Relaxed crystal structures

Rb5NdO4 (Pmmn), relaxed in r2SCAN:
{"group": "Pmmn", "origin": 2, "cell": {"a": 8.666, "b": 9.08, "c": 6.617}, "sites": [["Rb", "2a", 0.25, 0.25, 0.176], ["Rb", "8g", 0.0136, 0.5601, 0.2585], ["Nd", "2b", 0.25, 0.75, 0.7854], ["O", "4e", 0.25, 0.5389, 0.9695], ["O", "4f", 0.5284, 0.25, 0.3941]]}

Rb5NdO4 (Pbca), relaxed in r2SCAN:
{"group": "Pbca", "cell": {"a": 12.696, "b": 12.451, "c": 13}, "sites": [["Nd", "8c", 0.151, 0.1093, 0.1315], ["Rb", "8c", 0.1197, 0.3954, 0.1697], ["Rb", "8c", 0.1144, 0.1383, 0.4067], ["Rb", "8c", 0.3763, 0.079, 0.3595], ["Rb", "8c", 0.3945, 0.3214, 0.1146], ["Rb", "8c", 0.3464, 0.3571, 0.3817], ["O", "8c", 0.2438, 0.2142, 0.24], ["O", "8c", 0.2469, 0, 0.0257], ["O", "8c", 0.0302, 0.2211, 0.0579], ["O", "8c", 0.0623, -0.0013, 0.2379]]}

Rb3KO2 (C2/m), relaxed in r2SCAN:
{"group": "C2/m", "cell": {"a": 15.665, "b": 4.688, "c": 8.193, "beta": 100.36}, "sites": [["Rb", "4i", 0.0582, 0, 0.1928], ["Rb", "4i", 0.1872, 0, 0.5655], ["Rb", "4i", 0.3166, 0, 0.9423], ["K", "4i", 0.4378, 0, 0.3196], ["O", "4i", 0.1249, 0, 0.8675], ["O", "4i", 0.3826, 0, 0.6185]]}

KLiO (Cmce), relaxed in PBE0:
{"group": "Cmce", "cell": {"a": 8.691, "b": 6.357, "c": 6.39}, "sites": [["K", "8d", 0.175, 0, 0], ["Li", "8f", 0, 0.1245, 0.3744], ["O", "8f", 0, 0.1702, 0.6671]]}
